Relaxed surfaces of Sr2PdZn (R3m)

Miller indices refer to the conventional cell with roughly a = 4.4 Å, c = 23.0 Å. A slab's termination, or an adsorbate's site, needn't be the most stable one. Unless it was free, the lattice is the bulk crystal's, which may come from another functional.

A (0001) slab with H added as an adsorbate (HPd3Sr6Zn3), relaxed in RPBE with the first 9 atoms held:
13
Lattice="0 7.6234 0 -6.6021 3.8117 0 0 0 19.5809" pbc="T T F"
Sr 0 0 6.454
Sr -2.201 3.812 6.454
Sr -4.401 7.623 6.454
Pd -2.201 1.271 8.529
Zn -4.401 2.541 8.545
Zn 0 2.541 8.545
Pd -4.401 5.082 8.529
Pd 0 5.082 8.529
Zn -2.201 6.353 8.545
Sr -2.202 3.959 10.697
Sr -4.275 7.55 10.694
Sr -0.129 7.551 10.697
H -2.196 6.35 11.609

A (0001) slab with H added as an adsorbate (HPd3Sr6Zn3), relaxed in RPBE with the first 9 atoms held:
13
Lattice="0 7.6234 0 -6.6021 3.8117 0 0 0 19.5809" pbc="T T F"
Sr 0 0 6.454
Sr -2.201 3.812 6.454
Sr -4.401 7.623 6.454
Pd -2.201 1.271 8.529
Zn -4.401 2.541 8.545
Zn 0 2.541 8.545
Pd -4.401 5.082 8.529
Pd 0 5.082 8.529
Zn -2.201 6.353 8.545
Sr -0.147 0.085 10.718
Sr -2.201 3.642 10.718
Sr -4.255 7.708 10.718
H -2.201 1.271 11.731
